Relaxed crystal structures

TiVAl2 (P4/mmm), relaxed in r2SCAN:
{"group": "P4/mmm", "cell": {"a": 2.73, "c": 8.06}, "sites": [["Ti", "1a", 0, 0, 0], ["V", "1b", 0, 0, 0.5], ["Al", "2h", 0.5, 0.5, 0.2599]]}

Nb2VRe (Fm-3m), relaxed in r2SCAN:
{"group": "Fm-3m", "cell": {"a": 6.345}, "sites": [["V", "4a", 0, 0, 0], ["Re", "4b", 0.5, 0.5, 0.5], ["Nb", "8c", 0.25, 0.25, 0.25]]}

V6WRe (P4/mmm), relaxed in r2SCAN:
{"group": "P4/mmm", "cell": {"a": 4.256, "c": 6.028}, "sites": [["Re", "1a", 0, 0, 0], ["W", "1d", 0.5, 0.5, 0.5], ["V", "1b", 0, 0, 0.5], ["V", "1c", 0.5, 0.5, 0], ["V", "4i", 0, 0.5, 0.247]]}

V6WOs (P4/mmm), relaxed in r2SCAN:
{"group": "P4/mmm", "cell": {"a": 4.239, "c": 6.03}, "sites": [["Os", "1a", 0, 0, 0], ["W", "1d", 0.5, 0.5, 0.5], ["V", "1b", 0, 0, 0.5], ["V", "1c", 0.5, 0.5, 0], ["V", "4i", 0, 0.5, 0.2466]]}

V5W2Re (P4/mmm), relaxed in r2SCAN:
{"group": "P4/mmm", "cell": {"a": 4.289, "c": 6.065}, "sites": [["Re", "1a", 0, 0, 0], ["W", "1d", 0.5, 0.5, 0.5], ["W", "1b", 0, 0, 0.5], ["V", "1c", 0.5, 0.5, 0], ["V", "4i", 0, 0.5, 0.2451]]}
